Relaxed surfaces of Zr2ON2 (C2/c)

Miller indices refer to the conventional cell with roughly a = 9.7 Å, b = 5.6 Å, c = 5.8 Å, beta = 124.2°. A slab's termination, or an adsorbate's site, needn't be the most stable one. Unless it was free, the lattice is the bulk crystal's, which may come from another functional.

A (310) slab (20 N, 10 O and 20 Zr atoms), relaxed in PBEsol:
50
Lattice="5.7109 0 0 -2.5934 9.0908 0 0 0 26.6413" pbc="T T F"
Zr -0.305 3.767 7.76
N 3.505 3.445 8.1
N 2.468 6.745 8.349
O -0.991 8.842 8.422
O 4.163 0.232 8.496
Zr 0.534 7.391 8.566
Zr 2.656 1.63 8.796
N 0.663 2.394 8.794
N -0.345 5.465 8.799
Zr 3.179 5.211 9.399
Zr 3.106 8.421 9.601
N 0.872 7.609 10.56
N 2.535 1.778 10.809
Zr 0.393 2.496 10.848
O 1.706 4.475 10.788
N 3.777 6.679 10.909
O 4.57 3.941 11.068
Zr 0.058 5.772 11.164
N 5.408 0.621 11.303
Zr 3.412 0.176 11.853
Zr 2.968 3.389 12.342
N 0.947 2.833 12.991
Zr 3.466 6.889 12.954
O -0.883 8.717 13.148
N -0.204 6.041 13.193
N 3.846 1.843 13.448
O 1.931 8.257 13.494
Zr 0.176 0.994 13.687
N 2.695 5.05 13.651
Zr 0.674 4.495 14.299
Zr 0.23 7.708 14.788
N -1.767 7.263 15.338
Zr 3.584 2.112 15.477
O -0.929 3.942 15.574
N -0.135 1.205 15.732
Zr 3.248 5.387 15.794
N 1.107 6.106 15.833
O 1.936 3.409 15.853
N 2.769 0.274 16.082
Zr -2.058 8.554 17.04
Zr 0.463 2.672 17.242
N 3.986 2.419 17.842
N 2.979 5.49 17.847
Zr 0.986 6.253 17.845
Zr 3.108 0.492 18.075
O -0.521 7.651 18.145
O 2.039 8.133 18.22
N 1.174 1.139 18.292
N 0.137 4.438 18.541
Zr 3.947 4.117 18.881
